Relaxed structures from a DFT study of an O vacancy in amorphous In-Ga-Zn oxide (In:Ga:Zn = 3:1:1)

They can include metastable forms and reference structures, such as a clean host or a free molecule. Learned potentials proposed many of the starting structures, and made any amorphous part.

A periodic cell (Ga14In42O97Zn14, charge +2), relaxed in r2SCAN:
167
Lattice="13.0672 0 0 0 13.0672 0 0 0 13.0672" pbc="T T T"
O 3.561 5.417 0.066
Ga 5.251 2.05 0.217
Ga 12.551 4.08 0.3
O 12.762 10.341 0.518
O 6.569 9.377 0.616
O 6.821 2.855 0.798
In 2.273 7.302 0.896
O 0.913 3.12 1.142
O 6.548 6.483 1.061
Ga 11.931 8.785 1.088
O 9.253 1.197 1.195
In 4.555 9.557 1.243
O 12.16 1.182 1.286
In 8.046 8.024 1.256
Zn 4.258 12.421 1.286
O 2.458 0.225 1.386
In 9.612 11.088 1.425
In 2.772 4.114 1.53
O 9.08 4.32 1.483
In 0.024 12.195 1.56
O 5.328 0.86 1.662
In 7.07 4.659 1.76
O 0.267 7.974 1.896
O 10.217 9.066 1.891
O 11.868 4.651 1.964
In 7.367 0.96 2.075
O 7.884 11.939 2.207
Ga 10.644 0.874 2.351
O 1.994 5.845 2.378
O 3.001 8.657 2.449
O 11.021 12.131 2.502
Ga 10.035 5.188 2.773
O 4.997 11.008 2.775
O 8.593 6.648 2.866
In 12.85 2.799 3.099
O 3.636 3.061 3.078
O 7.785 9.156 3.131
Zn 1.122 9.402 3.091
Ga 6.843 10.716 3.087
In 2.842 1.169 3.189
In 0.071 6.281 3.161
O 0.901 11.275 3.188
O 6.357 4.54 3.664
O 10.995 1.976 3.758
O 11.089 6.497 3.802
O 0.926 1.269 3.94
O 7.713 1.483 4.006
In 9.67 8.235 3.971
O 9.461 4.427 4.395
O 0.146 4.508 4.433
In 6.936 6.568 4.354
In 3.062 7.818 4.519
O 0.926 7.889 4.454
Zn 0.502 12.476 4.634
Zn 4.647 3.411 4.656
O 3.598 0.226 4.848
O 4.94 7 4.772
O 6.608 11.19 4.911
In 4.45 11.379 4.929
In 7.682 3.43 4.999
O 11.166 9.25 4.986
Zn 7.428 13.047 5.151
O 3.27 9.735 5.278
In 11.146 5.075 5.507
O 11.91 12.788 5.538
O 8.118 7.886 5.6
In 10.617 11.09 5.724
In 10.532 1.374 5.787
O 9.264 12.717 5.8
O 5.889 2.678 5.903
Zn 12.638 8.235 5.934
O 3.351 4.147 5.974
In 1.369 5.064 6.085
O 6.883 5.385 6.133
Zn 7.279 9.608 6.152
O 11.38 3.237 6.47
O 12.64 6.249 6.534
O 2.661 6.726 6.484
O 1.252 11.936 6.46
In 4.738 5.904 6.597
In 2.659 0.442 6.802
O 8.485 2.447 6.75
O 6.781 0.054 7.043
O 8.881 10.321 7.044
In 2.419 10.223 7.116
O 3.859 11.782 7.103
Ga 6.697 1.896 7.345
O 9.936 5.55 7.303
O 0.755 8.99 7.396
In 7.99 6.515 7.47
O 5.986 9.996 7.525
Zn 8.55 12.211 7.608
In 12.613 12.674 7.649
Zn 9.732 3.625 7.682
O 11.362 11.043 7.66
Ga 3.276 3.599 7.848
O 11.166 1.122 7.949
O 3.742 1.818 7.935
Zn 12.591 2.643 7.928
O 1.431 3.982 7.941
Zn 5.606 11.845 7.944
O 0.95 1.169 8.062
O 5.678 7.185 8.132
Zn 1.791 7.389 8.144
O 11.188 8.297 8.061
O 4.619 4.743 8.349
Ga 9.607 9.245 8.368
In 11.659 6.256 8.46
O 3.219 8.766 8.618
Ga 5.119 8.868 8.635
In 12.502 9.812 8.818
O 8.507 7.888 8.946
O 6.36 2.085 9.16
O 7.386 5.33 9.243
O 12.034 4.03 9.348
O 0.579 6.475 9.42
O 8.649 12.832 9.391
Zn 9.987 1.237 9.495
O 9.521 3.145 9.521
Ga 5.547 5.904 9.596
O 0.242 11.76 9.622
O 5.218 12.567 9.684
Zn 1.103 0.483 9.929
In 4.293 1.548 9.936
O 9.887 10.181 9.959
In 0.899 4.1 10.133
O 2.933 3.437 10.288
In 7.449 3.506 10.335
O 10.743 6.164 10.419
O 5.085 9.605 10.398
O 3.924 6.367 10.598
In 6.989 0.264 10.681
Ga 10.582 4.244 10.662
In 8.517 6.598 10.713
O 12.459 9.159 10.772
O 2.8 0.332 10.904
In 3.127 8.366 10.92
Ga 9.444 11.771 10.901
O 10.633 0.189 11.015
O 6.497 7.299 10.956
O 2.337 10.294 10.959
In 3.975 11.53 11.008
O 0.552 2.026 11.183
O 5.643 4.537 11.256
In 12.836 7.005 11.364
O 7.623 11.443 11.44
O 8.11 1.857 11.488
Ga 3.779 4.514 11.488
O 8.853 4.649 11.617
In 10.47 9.095 11.649
In 6.854 9.479 11.596
In 0.475 10.815 11.637
O 5.364 1.172 11.714
O 0.279 5.021 12.008
O 1.504 7.774 12.132
In 11.949 1.124 12.215
O 8.632 8.226 12.205
O 11.154 3.225 12.306
In 5.33 6.55 12.496
O 10.132 10.963 12.53
O 0.462 12.734 12.579
In 1.994 1.319 12.681
O 11.426 7.641 12.812
O 4.024 8.135 12.913
O 3.563 2.789 13.033
In 9.035 2.915 13.01
O 4.335 11.167 12.992

A periodic cell (Ga14In42O97Zn14, charge +2), relaxed in HSE06:
167
Lattice="13.0672 0 0 0 13.0672 0 0 0 13.0672" pbc="T T T"
O 3.488 2.681 0.046
O 3.588 5.36 0.022
Ga 5.213 2.048 0.235
Ga 12.521 4.101 0.317
O 12.767 10.285 0.456
O 6.552 9.308 0.605
O 6.77 2.893 0.801
In 2.285 7.273 0.885
Ga 11.992 8.713 1.044
O 6.536 6.476 1.071
O 9.245 1.338 1.241
O 0.83 3.142 1.219
In 8.051 7.995 1.23
In 4.557 9.539 1.229
O 12.148 1.087 1.275
Zn 4.3 12.4 1.312
O 2.501 0.174 1.414
O 9.04 4.429 1.447
In 2.744 4.072 1.493
In 12.965 12.098 1.534
In 9.512 10.929 1.558
O 5.342 0.862 1.665
In 7.035 4.662 1.778
O 0.32 7.929 1.867
O 10.349 8.962 1.882
O 11.824 4.705 1.956
In 7.365 1.031 2.073
O 7.837 12.049 2.153
Ga 10.622 0.848 2.334
O 1.98 5.802 2.317
O 3.023 8.633 2.443
O 10.932 12.097 2.482
Ga 10.031 5.211 2.761
O 5.006 10.969 2.776
O 8.548 6.732 2.896
O 8.095 9.473 2.925
In 12.863 2.783 3.14
O 3.605 3.064 3.086
In 0.078 6.254 3.142
Zn 1.149 9.382 3.058
Ga 6.855 10.82 3.069
In 2.839 1.169 3.177
O 0.815 11.242 3.159
O 6.378 4.548 3.686
O 11.027 1.931 3.752
O 11.089 6.497 3.806
In 9.711 8.257 3.938
O 0.951 1.277 3.978
O 7.699 1.504 4.014
O 9.452 4.439 4.373
O 0.148 4.51 4.438
In 6.931 6.54 4.39
O 0.949 7.863 4.422
In 3.076 7.83 4.528
Zn 0.502 12.47 4.612
Zn 4.612 3.404 4.673
O 3.597 0.217 4.832
O 4.933 6.986 4.784
O 6.605 11.208 4.899
In 4.457 11.386 4.928
In 7.684 3.419 4.998
O 11.152 9.262 5.017
Zn 7.451 0.004 5.171
O 3.281 9.746 5.273
In 11.137 5.069 5.495
O 8.085 7.948 5.515
O 11.914 12.752 5.549
In 10.571 1.349 5.784
In 10.609 11.079 5.784
O 9.28 12.725 5.826
O 5.885 2.702 5.911
Zn 12.662 8.235 5.887
O 3.334 4.165 5.994
In 1.355 5.071 6.108
O 6.884 5.413 6.164
Zn 7.282 9.634 6.179
O 11.373 3.226 6.449
O 1.269 11.954 6.445
O 12.621 6.249 6.514
O 2.648 6.733 6.48
In 4.721 5.92 6.617
In 2.671 0.451 6.786
O 8.469 2.468 6.751
O 6.789 0.074 7.056
In 2.421 10.247 7.097
O 8.876 10.342 7.089
O 3.862 11.798 7.088
Ga 6.697 1.917 7.348
O 9.942 5.545 7.288
O 0.748 9.031 7.354
In 8.011 6.513 7.474
O 5.975 10.016 7.535
Zn 8.551 12.242 7.644
In 12.634 12.665 7.642
Zn 9.741 3.61 7.682
O 11.359 11.064 7.709
O 11.186 1.112 7.946
Zn 12.599 2.641 7.91
Ga 3.261 3.611 7.859
O 3.715 1.827 7.954
O 1.418 3.985 7.956
Zn 5.599 11.87 7.95
O 0.961 1.155 8.058
O 5.664 7.203 8.136
Zn 1.784 7.436 8.126
O 11.16 8.323 8.09
O 4.596 4.768 8.359
In 11.646 6.294 8.44
Ga 9.593 9.269 8.418
O 3.209 8.818 8.606
Ga 5.105 8.885 8.634
In 12.511 9.797 8.805
O 8.499 7.884 8.932
O 6.354 2.108 9.158
O 7.408 5.337 9.233
O 12.053 3.984 9.369
O 0.518 6.58 9.367
O 8.643 12.837 9.439
Zn 10.015 1.202 9.511
O 9.531 3.119 9.52
Ga 5.582 5.926 9.587
O 0.293 11.732 9.594
O 5.233 12.575 9.705
Zn 1.134 0.445 9.914
In 4.303 1.543 9.936
O 9.833 10.175 10.026
In 0.868 3.944 10.202
O 2.922 3.44 10.3
In 7.455 3.513 10.323
O 10.723 6.129 10.369
O 5.099 9.589 10.407
Ga 10.585 4.23 10.645
O 3.926 6.415 10.556
In 6.991 0.289 10.711
In 8.537 6.6 10.705
O 12.456 9.188 10.762
O 2.825 0.301 10.896
In 3.143 8.379 10.936
O 6.518 7.291 10.97
O 2.379 10.295 11.006
In 4.018 11.518 11.022
Ga 9.41 11.762 10.982
O 10.631 0.159 11.063
O 0.568 1.958 11.214
O 5.635 4.582 11.198
In 12.866 6.994 11.318
Ga 3.764 4.63 11.371
O 7.577 11.449 11.45
O 8.09 1.894 11.512
O 8.856 4.651 11.593
In 6.869 9.472 11.604
In 0.504 10.804 11.608
O 5.362 1.215 11.709
In 10.491 9.123 11.698
O 0.266 4.994 11.992
O 1.529 7.728 12.112
In 11.952 1.105 12.237
O 8.653 8.206 12.212
O 11.155 3.218 12.311
In 5.349 6.54 12.499
O 10.025 10.923 12.63
O 0.462 12.688 12.588
In 2.022 1.189 12.691
O 11.465 7.608 12.744
O 4.025 8.099 12.922
In 9.029 2.975 13.009
O 4.382 11.158 12.998

A periodic cell (Ga14In42O97Zn14, charge +2), relaxed in r2SCAN:
167
Lattice="13.0672 0 0 0 13.0672 0 0 0 13.0672" pbc="T T T"
O 3.584 5.412 0.01
Ga 5.33 1.989 0.188
Ga 12.519 3.806 0.379
O 12.943 10.318 0.443
O 6.564 9.384 0.555
O 6.875 2.81 0.778
O 1.185 3.091 0.782
O 12.047 1.907 0.92
In 2.313 7.3 0.862
O 6.556 6.45 1.025
O 9.298 1.182 1.13
Ga 12.029 8.828 1.068
In 8.022 8.018 1.202
In 4.581 9.545 1.232
Zn 4.288 12.428 1.288
O 2.373 0.231 1.437
O 9.147 4.245 1.445
In 9.849 11.262 1.396
In 2.818 4.121 1.489
In 0.357 12.099 1.469
O 5.358 0.841 1.677
In 7.155 4.636 1.709
O 11.904 4.856 1.827
O 0.344 7.985 1.872
O 10.396 9.251 1.939
In 7.443 0.935 2.055
Ga 10.865 1.169 2.105
O 11.403 12.449 2.109
O 8.056 11.928 2.229
O 2.095 5.863 2.353
O 3.064 8.637 2.44
Ga 10.156 5.185 2.668
O 5.098 10.995 2.737
O 8.694 6.653 2.762
In 0.109 6.22 3.034
Ga 6.949 10.712 3.05
O 3.637 3.048 3.051
O 7.818 9.105 3.08
Zn 1.2 9.329 3.114
In 2.918 1.145 3.219
O 1.004 11.206 3.211
O 6.421 4.531 3.617
O 11.075 1.897 3.751
O 11.166 6.514 3.819
In 9.754 8.244 3.882
O 7.666 1.489 3.984
In 12.912 2.632 4.3
O 9.53 4.436 4.3
In 7.006 6.552 4.294
O 0.426 4.591 4.385
O 0.978 7.817 4.44
O 1.244 1.148 4.528
In 3.117 7.763 4.486
Zn 4.662 3.486 4.59
O 4.991 6.942 4.733
Zn 0.424 12.251 4.668
O 3.821 0.2 4.791
O 6.673 11.16 4.882
In 4.521 11.304 4.899
In 7.723 3.415 4.979
O 11.177 9.267 5.003
Zn 7.345 0.043 5.169
O 3.298 9.691 5.245
In 11.103 5.109 5.51
O 11.843 12.745 5.506
O 8.148 7.879 5.554
In 10.433 1.339 5.782
In 10.534 11.05 5.811
O 9.168 12.669 5.823
O 5.888 2.743 5.862
Zn 12.667 8.204 5.868
O 3.369 4.147 5.978
O 11.863 3.151 6.083
In 1.418 5.155 6.133
O 6.944 5.369 6.087
Zn 7.277 9.582 6.106
O 8.826 2.493 6.488
O 12.629 6.237 6.524
O 2.733 6.756 6.521
O 1.187 11.838 6.458
In 2.577 0.436 6.579
In 4.786 5.867 6.567
O 6.561 0.095 7.002
O 3.79 11.788 7.032
In 2.42 10.183 7.078
O 8.825 10.305 7.077
O 9.941 5.54 7.278
Ga 5.843 1.778 7.374
In 7.965 6.558 7.435
O 0.752 8.946 7.371
O 5.932 9.965 7.45
Zn 8.378 12.213 7.573
In 12.599 12.69 7.628
Zn 9.473 3.736 7.706
O 11.327 11.074 7.717
O 3.88 1.776 7.808
O 1.024 1.156 7.95
O 11.213 1.213 7.88
Zn 12.636 2.687 7.856
Ga 3.28 3.593 7.872
O 1.454 3.978 7.95
Zn 5.497 11.774 7.93
O 11.16 8.294 8.043
O 5.691 7.169 8.097
Zn 1.811 7.387 8.182
O 4.681 4.689 8.312
Ga 9.586 9.233 8.379
In 11.682 6.268 8.458
O 3.223 8.768 8.606
Ga 5.115 8.844 8.617
In 12.505 9.786 8.779
O 8.476 7.883 8.934
O 6.203 2.069 9.183
O 11.991 4.082 9.197
O 7.392 5.311 9.172
O 8.593 12.832 9.324
Zn 9.943 1.229 9.366
O 0.583 6.472 9.428
O 9.46 3.128 9.474
Ga 5.546 5.883 9.569
O 0.256 11.787 9.575
O 5.148 12.543 9.648
Zn 1.147 0.494 9.838
In 4.235 1.525 10.022
O 9.841 10.154 9.962
In 0.84 4.084 10.137
O 2.965 3.393 10.208
In 7.4 3.491 10.286
O 10.717 6.175 10.389
O 5.104 9.61 10.369
O 3.936 6.358 10.549
In 6.957 0.228 10.627
Ga 10.553 4.259 10.58
In 8.508 6.584 10.692
O 12.467 9.159 10.739
O 10.621 0.163 10.859
O 2.755 0.335 10.948
O 6.505 7.288 10.925
In 3.114 8.344 10.897
O 2.332 10.284 10.901
Ga 9.436 11.764 10.852
O 0.521 2.023 10.982
In 3.963 11.522 11.031
O 5.655 4.524 11.204
O 8.037 1.84 11.433
In 12.817 6.92 11.414
O 7.629 11.43 11.401
Ga 3.811 4.405 11.5
In 6.885 9.457 11.539
In 0.472 10.86 11.546
O 8.775 4.654 11.559
In 10.494 9.103 11.643
O 5.341 0.961 11.769
In 11.909 1.166 12.017
O 0.143 4.907 11.982
O 11.051 3.224 12.067
O 1.511 7.703 12.099
O 8.65 8.224 12.189
In 5.324 6.537 12.455
O 10.197 11 12.476
O 0.419 12.827 12.556
In 1.931 1.451 12.673
O 11.441 7.684 12.829
O 3.71 2.804 12.912
In 9.055 2.893 12.911
O 4.038 8.14 12.875
O 4.144 11.152 13.039

A periodic cell (Ga14In42O97Zn14, charge +2), relaxed in HSE06:
167
Lattice="13.0672 0 0 0 13.0672 0 0 0 13.0672" pbc="T T T"
Ga 5.38 1.958 0.19
Ga 12.525 3.813 0.364
O 12.976 10.317 0.42
O 6.539 9.381 0.558
O 1.207 3.101 0.724
O 6.885 2.83 0.791
O 12.066 1.922 0.911
In 2.301 7.304 0.862
O 6.516 6.426 0.983
O 9.309 1.25 1.144
Ga 12.066 8.831 1.054
In 7.953 7.988 1.196
In 4.566 9.551 1.225
Zn 4.284 12.427 1.321
O 2.383 0.239 1.445
O 9.135 4.311 1.409
In 9.867 11.227 1.426
In 2.81 4.117 1.496
In 0.35 12.085 1.454
O 5.436 0.798 1.641
In 7.148 4.652 1.708
O 11.912 4.846 1.828
O 0.359 7.976 1.871
O 10.488 9.273 1.974
In 7.484 0.937 2.062
Ga 10.884 1.181 2.091
O 11.405 12.464 2.065
O 8.086 11.94 2.231
O 2.071 5.852 2.314
O 3.071 8.631 2.447
Ga 10.152 5.189 2.659
O 5.106 10.984 2.735
O 8.652 6.668 2.775
O 3.628 3.032 3.042
In 0.106 6.216 3.03
O 7.886 9.159 3.024
Ga 6.962 10.728 3.037
Zn 1.217 9.328 3.108
In 2.858 1.16 3.231
O 0.97 11.206 3.197
O 6.442 4.524 3.62
O 11.089 1.867 3.757
O 11.154 6.507 3.801
In 9.748 8.255 3.854
O 7.662 1.474 3.989
In 12.885 2.664 4.31
O 9.529 4.432 4.285
In 7.003 6.524 4.327
O 0.451 4.596 4.383
O 0.99 7.809 4.432
O 1.193 1.169 4.502
In 3.123 7.771 4.49
Zn 4.665 3.495 4.58
O 4.977 6.915 4.729
Zn 0.417 12.262 4.664
O 3.76 0.177 4.77
O 6.661 11.153 4.871
In 4.519 11.309 4.88
In 7.73 3.391 4.969
O 11.138 9.25 5.029
Zn 7.363 0.026 5.182
O 3.308 9.695 5.234
In 11.071 5.126 5.51
O 8.119 7.876 5.542
O 11.832 12.713 5.522
In 10.442 1.31 5.782
O 9.178 12.648 5.841
O 5.894 2.734 5.853
Zn 12.67 8.2 5.857
In 10.532 11.027 5.851
O 3.364 4.162 5.959
O 11.847 3.174 6.082
In 1.403 5.167 6.141
O 6.929 5.364 6.107
Zn 7.273 9.578 6.13
O 8.856 2.489 6.457
O 12.605 6.231 6.517
O 2.717 6.755 6.52
O 1.194 11.838 6.452
In 2.582 0.411 6.587
In 4.768 5.885 6.575
O 6.567 0.092 7.013
O 3.796 11.781 7.006
In 2.425 10.182 7.056
O 8.83 10.293 7.104
O 9.932 5.53 7.278
Ga 5.851 1.775 7.365
O 0.746 8.968 7.359
In 7.949 6.536 7.451
O 5.943 9.963 7.487
Zn 8.383 12.205 7.594
In 12.61 12.682 7.626
Zn 9.516 3.705 7.697
O 11.337 11.079 7.742
O 3.879 1.774 7.791
Zn 12.64 2.688 7.848
Ga 3.279 3.585 7.819
O 1.034 1.14 7.937
O 11.226 1.205 7.875
O 1.464 3.977 7.949
Zn 5.487 11.773 7.934
O 5.676 7.174 8.095
O 11.157 8.296 8.074
Zn 1.815 7.417 8.188
O 4.635 4.703 8.303
Ga 9.579 9.217 8.408
In 11.673 6.271 8.459
O 3.216 8.815 8.587
Ga 5.105 8.845 8.639
In 12.506 9.778 8.776
O 8.485 7.849 8.931
O 6.195 2.084 9.167
O 12.007 4.08 9.2
O 7.35 5.319 9.19
O 8.595 12.834 9.344
Zn 9.961 1.216 9.379
O 0.561 6.5 9.414
O 9.467 3.123 9.471
Ga 5.505 5.878 9.558
O 0.266 11.79 9.571
O 5.145 12.547 9.656
Zn 1.152 0.492 9.838
In 4.239 1.514 9.997
O 9.804 10.138 9.992
In 0.846 4.067 10.146
O 2.957 3.371 10.259
In 7.398 3.499 10.274
O 10.705 6.165 10.377
O 5.106 9.622 10.386
O 3.981 6.481 10.53
In 6.963 0.236 10.63
Ga 10.555 4.26 10.575
In 8.5 6.589 10.707
O 12.461 9.19 10.735
O 10.61 0.162 10.897
In 3.123 8.38 10.92
O 2.347 10.305 10.923
Ga 9.427 11.758 10.879
O 2.767 0.346 10.95
O 0.512 2.012 10.981
O 6.542 7.329 10.968
In 3.977 11.531 11.047
O 5.628 4.529 11.186
O 8.013 1.866 11.437
In 12.833 6.926 11.398
O 7.614 11.435 11.403
O 8.771 4.655 11.536
In 0.481 10.869 11.53
Ga 3.845 4.242 11.605
In 6.889 9.458 11.556
O 5.352 0.991 11.738
In 10.495 9.109 11.662
In 11.911 1.174 12.022
O 0.124 4.91 11.955
O 11.041 3.226 12.066
O 1.517 7.699 12.094
O 8.668 8.223 12.231
In 5.282 6.537 12.406
O 10.172 10.986 12.503
O 0.424 12.831 12.56
In 1.93 1.434 12.668
O 11.476 7.7 12.809
In 9.045 2.925 12.903
O 4.017 8.13 12.905
O 3.744 2.763 12.954
O 4.149 11.166 13.048
O 3.582 5.373 13.06

A periodic cell (Ga14In42O97Zn14, charge +2), relaxed in r2SCAN:
167
Lattice="13.0672 0 0 0 13.0672 0 0 0 13.0672" pbc="T T T"
O 4.12 11.102 0.015
O 3.734 5.117 0.086
Ga 0.024 8.584 0.337
O 6.577 9.497 0.419
Ga 12.808 3.747 0.486
O 0.169 10.364 0.476
O 1.526 3.082 0.666
O 5.91 0.577 0.843
O 12.134 2.021 0.909
O 7.033 3.059 0.98
O 6.602 6.498 0.968
In 2.542 7.175 1.113
O 9.364 1.311 1.165
Zn 4.387 12.549 1.212
O 9.309 4.598 1.318
In 7.889 8.158 1.333
In 4.689 9.541 1.332
O 2.638 0.314 1.44
In 9.828 11.185 1.514
In 0.443 12.232 1.641
In 3.019 4.024 1.713
O 12.144 4.789 1.868
O 0.574 7.864 1.899
In 7.36 4.888 1.952
O 11.373 12.444 2.021
In 7.538 0.898 2.092
Ga 10.978 1.191 2.115
O 9.517 9.257 2.222
O 8.053 11.872 2.408
O 2.219 5.719 2.537
O 3.173 8.645 2.613
Ga 10.409 5.022 2.672
O 5.031 11.25 2.668
O 3.829 2.75 3.049
O 8.425 6.755 2.959
O 6.562 8.882 3.02
In 0.186 6.192 3.131
Zn 1.169 9.277 3.114
Ga 6.834 10.692 3.104
O 0.544 0.693 3.247
O 1.062 11.096 3.261
In 2.616 1.086 3.472
O 6.304 4.629 3.677
O 11.019 1.945 3.756
O 11.171 6.452 3.753
O 7.426 1.531 4.003
In 9.767 8.091 3.997
O 9.575 4.368 4.231
In 6.765 6.915 4.288
In 12.977 2.411 4.418
O 0.254 4.538 4.467
O 0.901 7.829 4.503
Zn 4.598 3.439 4.649
Zn 0.284 12.187 4.609
In 3.008 7.888 4.732
In 4.378 11.223 4.678
O 3.683 0.037 4.945
O 4.817 7.003 4.872
O 6.541 11.18 4.918
In 7.635 3.547 4.98
O 11.125 9.235 5.072
Zn 7.177 0.062 5.181
O 1.748 1.97 5.292
In 11.149 5.005 5.496
O 11.715 12.701 5.487
O 8.089 8.088 5.575
O 3.283 9.782 5.572
In 10.313 1.332 5.72
In 10.412 11.026 5.849
O 9.026 12.665 5.79
O 5.862 2.85 5.969
O 3.418 4.244 6.037
O 6.924 5.543 6.045
Zn 12.625 8.235 5.978
O 11.775 3.058 6.112
In 1.397 5.078 6.127
Zn 7.141 9.712 6.228
O 8.729 2.522 6.434
O 1.106 11.923 6.393
O 12.587 6.233 6.545
In 4.776 5.878 6.62
O 2.614 6.744 6.613
In 2.457 0.555 6.713
O 6.41 0.105 7.079
O 9.905 5.508 7.245
O 8.74 10.357 7.188
In 2.282 10.361 7.332
Ga 5.777 1.83 7.423
In 7.975 6.646 7.405
O 0.676 9.011 7.484
O 5.744 10.13 7.526
Zn 8.257 12.273 7.55
In 12.526 12.653 7.593
Zn 9.388 3.718 7.691
O 11.297 11.011 7.723
O 11.109 1.138 7.821
Zn 12.551 2.617 7.843
O 3.852 1.862 7.899
Ga 3.255 3.676 7.939
O 3.319 12.048 7.945
O 1.415 3.989 7.964
Zn 5.216 11.918 8.015
O 0.858 1.159 8.092
O 5.625 7.263 8.124
O 11.107 8.265 8.126
Zn 1.721 7.41 8.216
O 4.683 4.747 8.394
In 11.618 6.222 8.438
Ga 9.562 9.276 8.447
Ga 4.982 8.909 8.64
O 3.114 8.754 8.743
In 12.395 9.766 8.936
O 8.427 7.936 8.963
O 7.406 5.378 9.12
O 6.162 2.047 9.247
O 11.9 4.005 9.187
Zn 9.998 1.164 9.349
O 8.632 12.827 9.295
O 9.302 3.01 9.453
O 0.507 6.434 9.471
Ga 5.54 6 9.589
O 0.17 11.779 9.619
Zn 1.135 0.446 9.865
In 4.13 1.547 10.049
O 9.996 10.123 10.044
O 5.174 12.675 9.968
O 2.901 3.451 10.139
In 0.783 3.948 10.1
In 7.314 3.552 10.198
O 10.683 6.083 10.403
O 5.078 9.63 10.4
In 7.058 0.173 10.542
Ga 10.452 4.15 10.528
O 3.867 6.358 10.668
In 8.491 6.59 10.696
O 6.465 7.288 10.906
O 12.509 9.166 10.918
Ga 9.522 11.694 10.944
O 2.752 0.243 10.991
O 10.531 0.185 10.961
O 0.549 1.975 11.028
In 3.009 8.278 11.021
O 2.253 10.197 10.982
O 5.684 4.621 11.137
In 3.916 11.394 11.077
Ga 3.867 4.326 11.443
In 12.698 6.685 11.376
O 7.704 11.413 11.364
O 8.691 4.594 11.499
In 6.917 9.431 11.466
In 0.465 11.018 11.581
O 7.345 1.896 11.695
In 10.524 9.05 11.831
O 10.846 3.043 11.939
In 11.905 1.191 12.049
O 0.093 4.735 11.976
O 4.271 2.392 12.137
O 8.662 8.187 12.158
O 1.361 7.617 12.376
In 5.345 6.476 12.468
O 10.25 10.96 12.588
In 2.037 1.325 12.704
O 0.41 12.89 12.678
Ga 5.909 2.123 12.938
O 11.598 7.631 12.92
In 9.021 3.036 13.008
O 4.022 8.055 12.988
